Relaxed surfaces of CuBC4N4 (P-43m)

Miller indices refer to the conventional cell with roughly a = 5.4 Å. A slab's termination, or an adsorbate's site, needn't be the most stable one. Unless it was free, the lattice is the bulk crystal's, which may come from another functional.

A (100) slab (6 B, 24 C, 6 Cu and 24 N atoms), relaxed in r2SCAN+rVV10:
60
Lattice="5.3701 0 0 0 10.7403 0 0 0 30.2504" pbc="T T F"
Cu 0 0 8.226
N 0.443 3.865 8.162
N 4.927 6.875 8.162
N 4.015 1.131 8.452
N 1.355 9.609 8.452
C 1.297 3.521 8.857
C 4.073 7.22 8.857
C 3.296 1.875 8.956
C 2.074 8.865 8.956
B 2.359 2.842 9.796
B 3.011 7.898 9.796
C 3.326 3.802 10.595
C 2.044 6.938 10.595
C 1.583 1.907 10.815
C 3.788 8.833 10.815
N 4.092 4.408 11.206
N 1.278 6.332 11.206
N 1.002 1.194 11.511
N 4.368 9.546 11.511
Cu 0 5.37 12.265
Cu 0 0 12.637
N 0.975 4.176 13.426
N 4.395 6.564 13.426
N 4.163 1.042 13.696
N 1.207 9.698 13.696
C 1.61 3.541 14.148
C 3.76 7.2 14.148
C 3.446 1.723 14.287
C 1.925 9.017 14.287
B 2.511 2.685 15.125
B 2.859 8.055 15.125
C 3.446 3.647 15.963
C 1.925 7.093 15.963
C 1.61 1.829 16.102
C 3.76 8.911 16.102
N 4.163 4.328 16.554
N 1.207 6.412 16.554
N 0.975 1.194 16.825
N 4.395 9.546 16.825
Cu 0 5.37 17.614
Cu 0 0 17.986
N 1.002 4.176 18.739
N 4.368 6.564 18.739
N 4.092 0.962 19.044
N 1.278 9.778 19.044
C 1.583 3.463 19.435
C 3.788 7.277 19.435
C 3.326 1.568 19.655
C 2.044 9.173 19.655
B 2.359 2.528 20.455
B 3.011 8.212 20.455
C 3.296 3.495 21.294
C 2.074 7.246 21.294
C 1.297 1.849 21.393
C 4.073 8.891 21.393
N 4.015 4.239 21.798
N 1.355 6.501 21.798
Cu 0 5.37 22.025
N 0.443 1.505 22.088
N 4.927 9.236 22.088

A (110) slab (5 B, 20 C, 5 Cu and 20 N atoms), relaxed in r2SCAN+rVV10 with the first 14 atoms held:
50
Lattice="5.3701 0 0 0 7.5945 0 0 0 33.7914" pbc="T T F"
C 1.773 3.797 14.389
N 1.107 0 14.665
N 1.107 3.797 15.33
C 1.773 0 15.605
B 2.685 0 16.896
C 3.597 1.29 16.896
N 4.263 2.231 16.896
Cu 0 3.797 16.896
N 4.263 5.363 16.896
C 3.597 6.304 16.896
C 1.773 0 18.186
N 1.107 3.797 18.462
N 1.107 0 19.127
C 1.773 3.797 19.403
N 0.558 0 7.233
C 1.415 0 8.006
B 2.472 0 9.172
C 3.394 1.285 9.185
C 3.394 6.309 9.185
N 4.059 2.218 9.303
N 4.059 5.376 9.303
Cu 4.946 3.797 9.751
C 1.673 0 10.543
N 1.012 3.797 10.918
N 1.072 0 11.526
C 1.733 3.797 11.819
Cu 5.356 0 13.113
N 4.252 1.566 13.1
C 3.586 2.507 13.088
B 2.675 3.797 13.09
C 3.586 5.088 13.088
N 4.252 6.029 13.1
Cu 5.356 0 20.678
N 4.252 1.566 20.691
C 3.586 2.507 20.703
B 2.675 3.797 20.701
C 3.586 5.088 20.703
N 4.252 6.029 20.691
C 1.733 3.797 21.972
N 1.072 0 22.265
N 1.012 3.797 22.873
C 1.673 0 23.248
Cu 4.946 3.797 24.04
N 4.059 2.218 24.488
N 4.059 5.376 24.488
B 2.472 0 24.62
C 3.394 1.285 24.607
C 3.394 6.309 24.607
C 1.415 0 25.785
N 0.558 0 26.558
